Relaxed structures from a DFT study of N at the Σ9 (114)[1-10] symmetric tilt grain boundary in fcc Cu

They can include metastable forms and reference structures, such as a clean host or a free molecule. Learned potentials proposed many of the starting structures, and made any amorphous part.

A periodic cell (Cu216N), relaxed in r2SCAN with the first 32 atoms held:
217
Lattice="10.1135 0 0 5.0567 10.727 0 0 0 22.9923" pbc="T T T"
Cu 5.689 7.987 0.037
Cu 8.217 7.987 0.037
Cu 10.745 7.987 0.037
Cu 13.273 7.987 0.037
Cu 3.16 4.641 0.603
Cu 5.689 4.641 0.603
Cu 8.217 4.641 0.603
Cu 10.745 4.641 0.603
Cu 0.632 0.581 1.017
Cu 3.16 0.581 1.017
Cu 5.689 0.581 1.017
Cu 8.217 0.581 1.017
Cu 4.425 6.601 1.585
Cu 6.953 6.601 1.585
Cu 9.481 6.601 1.585
Cu 12.009 6.601 1.585
Cu 0.632 1.237 21.408
Cu 3.16 1.237 21.408
Cu 5.689 1.237 21.408
Cu 8.217 1.237 21.408
Cu 4.425 5.945 21.976
Cu 6.953 5.945 21.976
Cu 9.481 5.945 21.976
Cu 12.009 5.945 21.976
Cu 6.953 10.004 22.389
Cu 9.481 10.004 22.389
Cu 12.009 10.004 22.389
Cu 14.538 10.004 22.389
Cu 1.896 2.623 22.955
Cu 4.425 2.623 22.955
Cu 6.953 2.623 22.955
Cu 9.481 2.623 22.955
Cu 4.424 9.21 2.007
Cu 6.952 9.211 2.008
Cu 9.481 9.212 2.008
Cu 12.01 9.211 2.008
Cu 3.161 2.747 2.142
Cu 5.688 2.747 2.143
Cu 8.215 2.747 2.142
Cu 10.744 2.745 2.143
Cu 3.16 5.032 3.02
Cu 5.687 5.034 3.023
Cu 8.214 5.031 3.019
Cu 10.743 5.031 3.02
Cu 1.897 0.838 3.156
Cu 4.424 0.838 3.157
Cu 6.951 0.838 3.157
Cu 9.479 0.838 3.156
Cu 5.686 7.465 3.566
Cu 8.214 7.466 3.567
Cu 10.744 7.466 3.567
Cu 13.273 7.466 3.568
Cu 1.896 3.26 4.217
Cu 4.426 3.263 4.22
Cu 6.95 3.263 4.22
Cu 9.479 3.26 4.217
Cu 5.689 9.761 4.286
Cu 8.217 9.761 4.29
Cu 10.746 9.762 4.293
Cu 13.274 9.761 4.292
Cu 4.425 5.73 5.036
Cu 6.954 5.73 5.036
Cu 9.479 5.728 5.028
Cu 12.012 5.728 5.029
Cu 3.162 1.413 5.243
Cu 5.689 1.413 5.247
Cu 8.217 1.413 5.243
Cu 10.746 1.409 5.24
Cu 4.43 8.04 5.724
Cu 6.949 8.04 5.723
Cu 9.479 8.042 5.722
Cu 12.013 8.041 5.724
Cu 3.163 3.954 6.242
Cu 5.69 3.958 6.249
Cu 8.217 3.954 6.242
Cu 10.747 3.952 6.238
Cu 6.956 10.351 6.425
Cu 9.48 10.358 6.43
Cu 12.014 10.358 6.431
Cu 14.54 10.351 6.425
Cu 3.168 6.321 7.178
Cu 5.692 6.32 7.176
Cu 8.215 6.321 7.176
Cu 10.748 6.316 7.15
Cu 1.898 2.099 7.264
Cu 4.427 2.108 7.273
Cu 6.957 2.108 7.272
Cu 9.486 2.098 7.263
Cu 5.693 8.615 7.882
Cu 8.21 8.622 7.882
Cu 10.748 8.638 7.861
Cu 13.288 8.624 7.88
Cu 4.429 4.524 8.345
Cu 6.956 4.523 8.345
Cu 9.48 4.499 8.331
Cu 12.018 4.5 8.331
Cu 0.635 0.31 8.441
Cu 3.154 0.328 8.445
Cu 5.691 0.334 8.444
Cu 8.229 0.328 8.443
Cu 3.163 2.597 9.36
Cu 5.692 2.604 9.367
Cu 8.22 2.596 9.359
Cu 10.748 2.573 9.352
Cu 9.417 6.912 9.366
Cu 12.078 6.915 9.364
Cu 4.441 6.878 9.488
Cu 6.939 6.878 9.489
Cu 6.953 9.468 9.875
Cu 9.472 9.494 9.867
Cu 12.025 9.495 9.865
Cu 14.544 9.469 9.875
Cu 10.751 4.643 10.524
Cu 3.199 4.734 10.502
Cu 8.185 4.731 10.501
Cu 5.691 4.765 10.499
N 10.75 6.578 10.746
Cu 0.636 0.674 10.875
Cu 3.157 0.681 10.877
Cu 5.69 0.673 10.879
Cu 8.226 0.68 10.875
Cu 5.692 8.15 11.479
Cu 8.195 8.194 11.507
Cu 13.303 8.197 11.508
Cu 1.902 2.68 11.561
Cu 4.429 2.684 11.559
Cu 6.954 2.683 11.56
Cu 9.482 2.68 11.562
Cu 10.749 8.321 11.585
Cu 4.439 6.121 12.094
Cu 6.948 6.12 12.093
Cu 9.431 6.104 12.123
Cu 12.066 6.106 12.125
Cu 6.951 10.191 12.556
Cu 9.474 10.22 12.577
Cu 12.021 10.222 12.577
Cu 14.546 10.192 12.556
Cu 3.167 4.137 13.073
Cu 5.691 4.134 13.068
Cu 8.216 4.134 13.075
Cu 10.749 4.109 13.102
Cu 3.161 1.542 13.55
Cu 8.22 1.542 13.55
Cu 10.748 1.528 13.551
Cu 5.69 1.554 13.556
Cu 4.435 8.003 13.664
Cu 6.95 8.001 13.663
Cu 9.467 8.011 13.692
Cu 12.033 8.013 13.694
Cu 4.431 5.707 14.516
Cu 6.955 5.706 14.515
Cu 9.48 5.7 14.533
Cu 12.021 5.702 14.534
Cu 5.692 9.906 14.689
Cu 8.21 9.912 14.693
Cu 10.748 9.906 14.688
Cu 13.287 9.912 14.693
Cu 1.903 3.275 15.088
Cu 4.427 3.283 15.084
Cu 6.954 3.281 15.085
Cu 9.481 3.273 15.088
Cu 5.693 7.473 15.736
Cu 8.214 7.47 15.746
Cu 10.749 7.47 15.743
Cu 13.285 7.47 15.747
Cu 1.895 0.983 15.829
Cu 4.427 0.984 15.82
Cu 6.954 0.983 15.82
Cu 9.485 0.982 15.829
Cu 3.171 5.004 16.55
Cu 5.693 5.006 16.541
Cu 10.749 5.002 16.544
Cu 8.214 5.003 16.55
Cu 4.428 9.327 16.767
Cu 6.952 9.327 16.768
Cu 9.48 9.327 16.763
Cu 12.012 9.327 16.761
Cu 3.161 2.694 17.256
Cu 5.689 2.695 17.255
Cu 8.218 2.693 17.254
Cu 10.747 2.696 17.258
Cu 4.429 6.775 17.761
Cu 6.952 6.775 17.762
Cu 9.482 6.773 17.758
Cu 12.011 6.773 17.757
Cu 0.629 0.382 17.965
Cu 3.16 0.382 17.96
Cu 5.687 0.381 17.957
Cu 8.213 0.381 17.959
Cu 4.428 4.402 18.695
Cu 6.952 4.403 18.695
Cu 9.482 4.404 18.691
Cu 12.012 4.404 18.691
Cu 5.687 8.627 18.782
Cu 8.216 8.626 18.779
Cu 10.743 8.627 18.775
Cu 13.271 8.626 18.778
Cu 1.895 2.111 19.425
Cu 4.424 2.109 19.422
Cu 6.952 2.109 19.422
Cu 9.481 2.111 19.425
Cu 3.16 6.2 19.84
Cu 5.688 6.2 19.843
Cu 8.216 6.199 19.841
Cu 10.745 6.199 19.84
Cu 6.951 10.4 19.97
Cu 9.479 10.399 19.97
Cu 12.004 10.399 19.969
Cu 14.531 10.4 19.969
Cu 9.48 8.111 20.85
Cu 4.422 8.111 20.852
Cu 6.952 8.11 20.852
Cu 12.007 8.111 20.85
Cu 3.162 3.85 20.985
Cu 5.691 3.848 20.984
Cu 8.22 3.85 20.984
Cu 10.747 3.851 20.982

A periodic cell (Cu216N), relaxed in r2SCAN with the first 32 atoms held:
217
Lattice="10.1135 0 0 5.0567 10.727 0 0 0 22.9923" pbc="T T T"
Cu 5.689 7.987 0.037
Cu 8.217 7.987 0.037
Cu 10.745 7.987 0.037
Cu 13.273 7.987 0.037
Cu 3.16 4.641 0.603
Cu 5.689 4.641 0.603
Cu 8.217 4.641 0.603
Cu 10.745 4.641 0.603
Cu 0.632 0.581 1.017
Cu 3.16 0.581 1.017
Cu 5.689 0.581 1.017
Cu 8.217 0.581 1.017
Cu 4.425 6.601 1.585
Cu 6.953 6.601 1.585
Cu 9.481 6.601 1.585
Cu 12.009 6.601 1.585
Cu 0.632 1.237 21.408
Cu 3.16 1.237 21.408
Cu 5.689 1.237 21.408
Cu 8.217 1.237 21.408
Cu 4.425 5.945 21.976
Cu 6.953 5.945 21.976
Cu 9.481 5.945 21.976
Cu 12.009 5.945 21.976
Cu 6.953 10.004 22.389
Cu 9.481 10.004 22.389
Cu 12.009 10.004 22.389
Cu 14.538 10.004 22.389
Cu 1.896 2.623 22.955
Cu 4.425 2.623 22.955
Cu 6.953 2.623 22.955
Cu 9.481 2.623 22.955
Cu 4.424 9.214 2.009
Cu 6.952 9.213 2.006
Cu 9.477 9.213 2.005
Cu 12.007 9.215 2.008
Cu 3.16 2.749 2.141
Cu 5.688 2.748 2.144
Cu 8.215 2.749 2.143
Cu 10.743 2.749 2.144
Cu 3.16 5.037 3.021
Cu 5.689 5.036 3.023
Cu 8.216 5.037 3.021
Cu 10.744 5.036 3.022
Cu 1.896 0.841 3.154
Cu 4.422 0.841 3.154
Cu 6.952 0.844 3.158
Cu 9.48 0.844 3.159
Cu 5.689 7.471 3.567
Cu 8.216 7.472 3.57
Cu 10.744 7.472 3.565
Cu 13.273 7.472 3.562
Cu 1.895 3.268 4.217
Cu 4.424 3.268 4.217
Cu 6.954 3.27 4.222
Cu 9.478 3.27 4.222
Cu 5.693 9.767 4.29
Cu 8.217 9.765 4.295
Cu 10.741 9.767 4.287
Cu 13.274 9.77 4.29
Cu 4.43 5.738 5.031
Cu 6.958 5.739 5.035
Cu 9.48 5.739 5.034
Cu 12.007 5.737 5.031
Cu 3.162 1.418 5.24
Cu 5.688 1.418 5.239
Cu 8.218 1.424 5.247
Cu 10.749 1.42 5.239
Cu 9.482 8.049 5.732
Cu 4.434 8.054 5.719
Cu 6.958 8.05 5.733
Cu 12.006 8.053 5.718
Cu 3.162 3.955 6.238
Cu 5.692 3.961 6.243
Cu 10.746 3.96 6.242
Cu 8.22 3.969 6.251
Cu 6.958 10.366 6.435
Cu 9.479 10.365 6.434
Cu 12.003 10.374 6.43
Cu 14.548 10.375 6.431
Cu 3.165 6.312 7.143
Cu 5.695 6.328 7.173
Cu 8.222 6.336 7.183
Cu 10.748 6.326 7.174
Cu 1.9 2.105 7.268
Cu 4.427 2.105 7.269
Cu 6.951 2.116 7.27
Cu 9.488 2.115 7.27
Cu 13.278 8.672 7.798
Cu 5.729 8.633 7.887
Cu 8.222 8.626 7.912
Cu 10.713 8.631 7.886
Cu 4.426 4.505 8.335
Cu 6.955 4.541 8.344
Cu 9.486 4.54 8.344
Cu 12.015 4.505 8.335
Cu 0.645 0.333 8.459
Cu 3.162 0.325 8.46
Cu 5.679 0.331 8.459
Cu 8.218 0.362 8.459
Cu 3.161 2.592 9.357
Cu 5.695 2.608 9.355
Cu 8.219 2.629 9.358
Cu 10.742 2.609 9.355
Cu 4.509 6.748 9.508
Cu 11.938 6.741 9.513
Cu 6.979 6.878 9.492
Cu 9.468 6.875 9.492
N 13.278 8.129 9.659
Cu 6.968 9.488 9.914
Cu 9.47 9.487 9.914
Cu 11.954 9.531 9.931
Cu 14.597 9.537 9.931
Cu 3.167 4.728 10.52
Cu 5.701 4.754 10.503
Cu 8.221 4.772 10.499
Cu 10.742 4.752 10.504
Cu 0.639 0.717 10.893
Cu 3.161 0.716 10.9
Cu 5.683 0.715 10.892
Cu 8.217 0.733 10.908
Cu 6.951 2.731 11.549
Cu 5.718 8.126 11.515
Cu 8.22 8.112 11.481
Cu 10.721 8.122 11.513
Cu 1.895 2.723 11.552
Cu 4.429 2.721 11.552
Cu 9.485 2.732 11.55
Cu 13.277 8.157 11.607
Cu 4.436 6.084 12.126
Cu 6.956 6.092 12.109
Cu 9.484 6.09 12.109
Cu 12.006 6.083 12.127
Cu 6.956 10.156 12.533
Cu 9.479 10.154 12.531
Cu 12.001 10.185 12.555
Cu 14.547 10.187 12.556
Cu 3.163 4.122 13.095
Cu 5.691 4.124 13.095
Cu 8.217 4.132 13.086
Cu 10.745 4.123 13.096
Cu 3.162 1.515 13.526
Cu 5.685 1.527 13.534
Cu 8.218 1.534 13.534
Cu 10.753 1.527 13.535
Cu 4.436 7.99 13.687
Cu 6.962 7.986 13.67
Cu 9.481 7.984 13.67
Cu 12.006 7.989 13.687
Cu 4.427 5.693 14.542
Cu 6.955 5.697 14.534
Cu 9.483 5.695 14.534
Cu 12.012 5.691 14.542
Cu 5.698 9.902 14.678
Cu 8.22 9.899 14.673
Cu 10.739 9.901 14.679
Cu 13.274 9.902 14.674
Cu 1.899 3.263 15.089
Cu 4.424 3.264 15.09
Cu 6.956 3.268 15.087
Cu 9.482 3.266 15.086
Cu 5.692 7.465 15.745
Cu 8.219 7.465 15.741
Cu 10.745 7.464 15.745
Cu 1.899 0.972 15.819
Cu 4.422 0.973 15.82
Cu 6.951 0.974 15.816
Cu 9.483 0.973 15.815
Cu 13.275 7.461 15.754
Cu 3.161 4.994 16.556
Cu 5.691 4.994 16.553
Cu 8.217 4.996 16.552
Cu 10.744 4.994 16.553
Cu 4.423 9.322 16.751
Cu 6.954 9.323 16.758
Cu 9.478 9.323 16.759
Cu 12.008 9.322 16.752
Cu 3.16 2.685 17.259
Cu 5.689 2.685 17.256
Cu 8.216 2.686 17.255
Cu 10.745 2.684 17.255
Cu 4.426 6.768 17.763
Cu 6.952 6.77 17.759
Cu 9.479 6.77 17.76
Cu 12.006 6.767 17.764
Cu 0.628 0.373 17.957
Cu 3.157 0.374 17.959
Cu 5.686 0.374 17.957
Cu 8.214 0.374 17.955
Cu 4.423 4.397 18.697
Cu 6.952 4.397 18.696
Cu 9.48 4.398 18.697
Cu 12.008 4.397 18.698
Cu 5.685 8.626 18.773
Cu 8.214 8.625 18.776
Cu 10.743 8.625 18.774
Cu 13.271 8.625 18.772
Cu 1.894 2.104 19.423
Cu 4.424 2.104 19.423
Cu 6.952 2.105 19.422
Cu 9.48 2.105 19.421
Cu 3.159 6.197 19.842
Cu 5.688 6.196 19.842
Cu 8.215 6.197 19.841
Cu 10.743 6.197 19.843
Cu 6.95 10.398 19.97
Cu 9.478 10.397 19.969
Cu 12.007 10.398 19.968
Cu 14.534 10.398 19.969
Cu 4.421 8.11 20.849
Cu 6.948 8.11 20.848
Cu 9.478 8.11 20.849
Cu 12.007 8.11 20.849
Cu 3.161 3.847 20.985
Cu 5.689 3.847 20.984
Cu 8.216 3.848 20.983
Cu 10.745 3.847 20.986

A periodic cell (Cu216N), relaxed in r2SCAN with the first 32 atoms held:
217
Lattice="10.1135 0 0 5.0567 10.727 0 0 0 22.9923" pbc="T T T"
Cu 5.689 7.987 0.037
Cu 8.217 7.987 0.037
Cu 10.745 7.987 0.037
Cu 13.273 7.987 0.037
Cu 3.16 4.641 0.603
Cu 5.689 4.641 0.603
Cu 8.217 4.641 0.603
Cu 10.745 4.641 0.603
Cu 0.632 0.581 1.017
Cu 3.16 0.581 1.017
Cu 5.689 0.581 1.017
Cu 8.217 0.581 1.017
Cu 4.425 6.601 1.585
Cu 6.953 6.601 1.585
Cu 9.481 6.601 1.585
Cu 12.009 6.601 1.585
Cu 0.632 1.237 21.408
Cu 3.16 1.237 21.408
Cu 5.689 1.237 21.408
Cu 8.217 1.237 21.408
Cu 4.425 5.945 21.976
Cu 6.953 5.945 21.976
Cu 9.481 5.945 21.976
Cu 12.009 5.945 21.976
Cu 6.953 10.004 22.389
Cu 9.481 10.004 22.389
Cu 12.009 10.004 22.389
Cu 14.538 10.004 22.389
Cu 1.896 2.623 22.955
Cu 4.425 2.623 22.955
Cu 6.953 2.623 22.955
Cu 9.481 2.623 22.955
Cu 4.426 9.213 2.008
Cu 6.951 9.214 2.006
Cu 9.48 9.215 2.01
Cu 12.01 9.214 2.011
Cu 3.157 2.746 2.14
Cu 5.688 2.747 2.14
Cu 8.219 2.746 2.14
Cu 10.745 2.745 2.14
Cu 3.161 5.034 3.019
Cu 5.688 5.033 3.021
Cu 8.215 5.034 3.018
Cu 10.744 5.032 3.021
Cu 1.895 0.836 3.159
Cu 4.425 0.841 3.156
Cu 6.952 0.841 3.157
Cu 9.481 0.836 3.16
Cu 5.688 7.468 3.571
Cu 8.213 7.47 3.565
Cu 10.745 7.475 3.563
Cu 13.276 7.469 3.566
Cu 1.899 3.26 4.213
Cu 4.424 3.26 4.215
Cu 6.952 3.26 4.215
Cu 9.477 3.259 4.213
Cu 5.69 9.76 4.3
Cu 8.219 9.761 4.295
Cu 10.746 9.771 4.298
Cu 13.273 9.761 4.295
Cu 4.429 5.731 5.031
Cu 6.952 5.73 5.031
Cu 9.477 5.734 5.026
Cu 12.016 5.734 5.025
Cu 3.164 1.41 5.248
Cu 8.214 1.408 5.247
Cu 10.747 1.413 5.247
Cu 5.689 1.417 5.253
Cu 4.428 8.042 5.735
Cu 6.954 8.041 5.735
Cu 9.48 8.05 5.729
Cu 12.015 8.05 5.729
Cu 3.169 3.947 6.237
Cu 8.212 3.945 6.237
Cu 10.748 3.936 6.22
Cu 5.69 3.953 6.24
Cu 6.954 10.353 6.437
Cu 9.479 10.362 6.444
Cu 12.012 10.361 6.444
Cu 14.539 10.354 6.437
Cu 10.748 6.346 7.112
Cu 3.195 6.324 7.166
Cu 5.693 6.316 7.189
Cu 8.188 6.323 7.166
Cu 1.901 2.092 7.278
Cu 4.429 2.106 7.282
Cu 6.952 2.106 7.282
Cu 9.48 2.091 7.277
Cu 5.691 8.607 7.9
Cu 8.215 8.618 7.901
Cu 13.279 8.621 7.9
Cu 10.747 8.664 7.887
Cu 4.436 4.514 8.348
Cu 6.946 4.512 8.349
Cu 9.434 4.46 8.326
Cu 12.063 4.464 8.328
Cu 0.633 0.299 8.455
Cu 3.159 0.317 8.462
Cu 5.689 0.34 8.471
Cu 8.219 0.318 8.462
N 10.749 5.744 8.982
Cu 10.748 2.548 9.374
Cu 3.172 2.588 9.376
Cu 5.69 2.606 9.378
Cu 8.209 2.588 9.376
Cu 4.444 6.876 9.503
Cu 6.932 6.874 9.504
Cu 9.402 6.982 9.602
Cu 12.089 6.988 9.606
Cu 6.955 9.46 9.893
Cu 9.483 9.497 9.909
Cu 12.01 9.499 9.909
Cu 14.537 9.461 9.892
Cu 3.192 4.736 10.535
Cu 8.185 4.736 10.534
Cu 5.688 4.766 10.507
Cu 10.744 4.658 10.606
Cu 0.632 0.664 10.893
Cu 3.155 0.687 10.893
Cu 5.688 0.7 10.9
Cu 8.222 0.688 10.894
Cu 5.689 8.159 11.505
Cu 8.212 8.167 11.511
Cu 10.745 8.185 11.538
Cu 13.279 8.169 11.513
Cu 1.896 2.675 11.58
Cu 4.423 2.697 11.57
Cu 6.953 2.696 11.57
Cu 9.481 2.674 11.581
Cu 4.425 6.123 12.099
Cu 6.95 6.122 12.099
Cu 9.471 6.121 12.122
Cu 12.017 6.122 12.122
Cu 6.954 10.179 12.562
Cu 9.479 10.191 12.565
Cu 12.01 10.191 12.565
Cu 14.535 10.18 12.563
Cu 3.159 4.139 13.078
Cu 5.687 4.142 13.076
Cu 8.218 4.136 13.077
Cu 10.746 4.133 13.084
Cu 5.687 1.536 13.55
Cu 3.159 1.53 13.553
Cu 8.216 1.529 13.554
Cu 10.744 1.513 13.561
Cu 4.431 7.999 13.675
Cu 6.953 7.998 13.674
Cu 9.481 8 13.679
Cu 12.014 8.001 13.68
Cu 4.425 5.704 14.524
Cu 6.956 5.703 14.524
Cu 9.484 5.7 14.536
Cu 12.01 5.701 14.536
Cu 5.689 9.901 14.695
Cu 8.216 9.902 14.692
Cu 10.745 9.908 14.691
Cu 13.275 9.902 14.692
Cu 1.895 3.271 15.083
Cu 4.424 3.278 15.081
Cu 6.954 3.278 15.08
Cu 9.482 3.27 15.082
Cu 5.691 7.468 15.743
Cu 8.217 7.469 15.744
Cu 10.746 7.47 15.745
Cu 13.276 7.469 15.743
Cu 1.897 0.978 15.828
Cu 4.422 0.983 15.824
Cu 6.952 0.982 15.823
Cu 9.478 0.977 15.828
Cu 3.162 4.999 16.547
Cu 5.689 5.004 16.546
Cu 8.215 5 16.548
Cu 10.745 4.999 16.549
Cu 4.423 9.323 16.768
Cu 6.95 9.323 16.769
Cu 9.479 9.325 16.765
Cu 12.008 9.325 16.765
Cu 3.16 2.692 17.256
Cu 5.687 2.694 17.252
Cu 8.215 2.692 17.257
Cu 10.745 2.689 17.255
Cu 4.423 6.772 17.759
Cu 6.952 6.773 17.76
Cu 9.48 6.772 17.76
Cu 12.009 6.771 17.76
Cu 0.628 0.379 17.962
Cu 3.158 0.378 17.961
Cu 5.685 0.381 17.959
Cu 8.213 0.379 17.962
Cu 4.425 4.403 18.695
Cu 6.95 4.402 18.695
Cu 9.48 4.4 18.691
Cu 12.008 4.401 18.692
Cu 5.685 8.623 18.781
Cu 8.214 8.625 18.78
Cu 10.742 8.625 18.778
Cu 13.269 8.625 18.779
Cu 1.895 2.108 19.423
Cu 4.424 2.109 19.422
Cu 6.951 2.108 19.421
Cu 9.479 2.108 19.423
Cu 3.158 6.198 19.841
Cu 5.687 6.199 19.841
Cu 8.216 6.197 19.842
Cu 10.743 6.197 19.842
Cu 6.948 10.398 19.97
Cu 9.478 10.4 19.97
Cu 12.004 10.399 19.97
Cu 14.534 10.398 19.97
Cu 4.419 8.109 20.852
Cu 6.949 8.11 20.852
Cu 9.478 8.111 20.851
Cu 12.005 8.111 20.851
Cu 3.16 3.849 20.981
Cu 5.689 3.849 20.988
Cu 8.217 3.849 20.982
Cu 10.745 3.848 20.983

A periodic cell (Cu216N), relaxed in r2SCAN with the first 32 atoms held:
217
Lattice="10.1135 0 0 5.0567 10.727 0 0 0 22.9923" pbc="T T T"
Cu 5.689 7.987 0.037
Cu 8.217 7.987 0.037
Cu 10.745 7.987 0.037
Cu 13.273 7.987 0.037
Cu 3.16 4.641 0.603
Cu 5.689 4.641 0.603
Cu 8.217 4.641 0.603
Cu 10.745 4.641 0.603
Cu 0.632 0.581 1.017
Cu 3.16 0.581 1.017
Cu 5.689 0.581 1.017
Cu 8.217 0.581 1.017
Cu 4.425 6.601 1.585
Cu 6.953 6.601 1.585
Cu 9.481 6.601 1.585
Cu 12.009 6.601 1.585
Cu 0.632 1.237 21.408
Cu 3.16 1.237 21.408
Cu 5.689 1.237 21.408
Cu 8.217 1.237 21.408
Cu 4.425 5.945 21.976
Cu 6.953 5.945 21.976
Cu 9.481 5.945 21.976
Cu 12.009 5.945 21.976
Cu 6.953 10.004 22.389
Cu 9.481 10.004 22.389
Cu 12.009 10.004 22.389
Cu 14.538 10.004 22.389
Cu 1.896 2.623 22.955
Cu 4.425 2.623 22.955
Cu 6.953 2.623 22.955
Cu 9.481 2.623 22.955
Cu 4.422 9.215 2.004
Cu 6.95 9.213 2.01
Cu 9.479 9.216 2.006
Cu 12.007 9.214 2.011
Cu 3.156 2.751 2.149
Cu 5.684 2.751 2.144
Cu 8.216 2.75 2.145
Cu 10.745 2.751 2.149
Cu 3.156 5.04 3.028
Cu 5.684 5.04 3.024
Cu 8.217 5.04 3.023
Cu 10.745 5.04 3.028
Cu 6.95 0.84 3.147
Cu 1.893 0.841 3.153
Cu 4.421 0.842 3.154
Cu 9.48 0.841 3.152
Cu 5.683 7.477 3.567
Cu 8.216 7.477 3.567
Cu 10.744 7.478 3.57
Cu 13.269 7.479 3.569
Cu 1.892 3.274 4.234
Cu 4.42 3.274 4.226
Cu 6.949 3.273 4.218
Cu 9.478 3.274 4.225
Cu 5.685 9.768 4.295
Cu 8.215 9.768 4.296
Cu 10.743 9.772 4.296
Cu 13.272 9.772 4.296
Cu 4.422 5.754 5.034
Cu 6.951 5.755 5.026
Cu 9.481 5.754 5.035
Cu 12.008 5.759 5.04
Cu 3.161 1.414 5.235
Cu 5.69 1.42 5.228
Cu 8.21 1.418 5.227
Cu 10.738 1.414 5.234
Cu 4.421 8.063 5.734
Cu 6.951 8.057 5.733
Cu 9.481 8.065 5.735
Cu 12.008 8.072 5.743
Cu 3.163 3.992 6.248
Cu 5.692 3.987 6.236
Cu 8.208 3.988 6.236
Cu 10.737 3.992 6.249
Cu 6.95 10.365 6.433
Cu 9.487 10.373 6.443
Cu 12.006 10.38 6.44
Cu 14.527 10.371 6.443
Cu 1.893 2.142 7.214
Cu 4.443 2.13 7.239
Cu 9.458 2.13 7.237
Cu 3.163 6.365 7.182
Cu 5.688 6.354 7.173
Cu 8.216 6.355 7.174
Cu 10.74 6.367 7.184
Cu 6.951 2.126 7.255
Cu 5.683 8.637 7.906
Cu 8.22 8.638 7.907
Cu 10.747 8.657 7.914
Cu 13.27 8.655 7.913
Cu 4.434 4.567 8.331
Cu 6.95 4.565 8.328
Cu 9.466 4.568 8.332
Cu 12.007 4.583 8.333
Cu 0.585 0.328 8.427
Cu 3.202 0.33 8.428
Cu 5.697 0.353 8.471
Cu 8.203 0.351 8.47
Cu 5.7 2.644 9.345
Cu 8.196 2.643 9.344
Cu 3.22 2.705 9.32
Cu 10.677 2.703 9.321
Cu 4.424 6.91 9.479
Cu 6.951 6.897 9.48
Cu 9.476 6.912 9.479
Cu 12.007 6.925 9.479
N 1.892 1.273 9.619
Cu 6.951 9.45 9.906
Cu 9.496 9.491 9.917
Cu 12.007 9.509 9.925
Cu 14.518 9.488 9.916
Cu 3.157 4.836 10.478
Cu 5.686 4.808 10.478
Cu 8.212 4.808 10.477
Cu 10.74 4.835 10.478
Cu 5.698 0.746 10.909
Cu 8.201 0.745 10.908
Cu 0.566 0.712 10.962
Cu 3.219 0.718 10.963
Cu 4.438 2.787 11.541
Cu 6.949 2.773 11.537
Cu 9.458 2.784 11.54
Cu 5.682 8.12 11.476
Cu 8.217 8.122 11.477
Cu 10.745 8.106 11.471
Cu 13.267 8.104 11.473
Cu 1.89 2.791 11.552
Cu 4.429 6.098 12.116
Cu 6.949 6.097 12.108
Cu 9.468 6.1 12.114
Cu 12.004 6.091 12.119
Cu 6.949 10.149 12.541
Cu 12.003 10.148 12.528
Cu 14.514 10.149 12.536
Cu 9.493 10.154 12.538
Cu 3.159 4.142 13.094
Cu 5.69 4.146 13.102
Cu 8.208 4.146 13.101
Cu 10.737 4.142 13.094
Cu 3.159 1.53 13.515
Cu 5.686 1.533 13.515
Cu 8.209 1.532 13.515
Cu 10.737 1.529 13.515
Cu 4.419 7.988 13.659
Cu 6.95 7.986 13.656
Cu 9.484 7.99 13.659
Cu 12.008 7.99 13.655
Cu 4.417 5.703 14.539
Cu 6.949 5.708 14.54
Cu 9.481 5.704 14.538
Cu 12.006 5.706 14.541
Cu 5.683 9.899 14.67
Cu 8.214 9.9 14.67
Cu 10.745 9.901 14.675
Cu 13.267 9.9 14.674
Cu 1.892 3.268 15.08
Cu 4.422 3.27 15.084
Cu 6.949 3.271 15.085
Cu 9.477 3.269 15.085
Cu 5.683 7.475 15.734
Cu 8.215 7.477 15.735
Cu 10.744 7.479 15.737
Cu 13.269 7.477 15.737
Cu 1.891 0.975 15.808
Cu 4.419 0.976 15.808
Cu 6.949 0.977 15.81
Cu 9.477 0.976 15.808
Cu 3.155 4.998 16.549
Cu 10.741 4.997 16.55
Cu 5.684 5.001 16.551
Cu 8.211 5 16.551
Cu 4.42 9.331 16.756
Cu 6.948 9.328 16.755
Cu 9.476 9.331 16.756
Cu 12.004 9.329 16.76
Cu 3.156 2.688 17.25
Cu 5.685 2.69 17.252
Cu 8.213 2.69 17.252
Cu 10.742 2.688 17.251
Cu 4.418 6.774 17.752
Cu 6.948 6.776 17.753
Cu 9.478 6.775 17.751
Cu 12.004 6.774 17.755
Cu 0.628 0.379 17.955
Cu 3.154 0.38 17.954
Cu 5.683 0.381 17.954
Cu 8.212 0.381 17.954
Cu 4.418 4.401 18.692
Cu 6.947 4.401 18.694
Cu 9.476 4.401 18.692
Cu 12.004 4.401 18.694
Cu 5.682 8.627 18.773
Cu 8.211 8.628 18.773
Cu 10.739 8.628 18.773
Cu 13.269 8.627 18.773
Cu 1.893 2.109 19.421
Cu 4.421 2.108 19.42
Cu 6.95 2.109 19.422
Cu 9.479 2.107 19.42
Cu 3.156 6.2 19.839
Cu 5.683 6.2 19.837
Cu 8.214 6.2 19.837
Cu 10.74 6.2 19.838
Cu 6.949 10.4 19.966
Cu 9.477 10.4 19.967
Cu 12.005 10.4 19.966
Cu 14.533 10.4 19.967
Cu 4.419 8.111 20.85
Cu 6.947 8.111 20.848
Cu 9.475 8.111 20.849
Cu 12.003 8.112 20.848
Cu 3.158 3.849 20.983
Cu 5.685 3.849 20.982
Cu 8.215 3.849 20.983
Cu 10.743 3.85 20.983
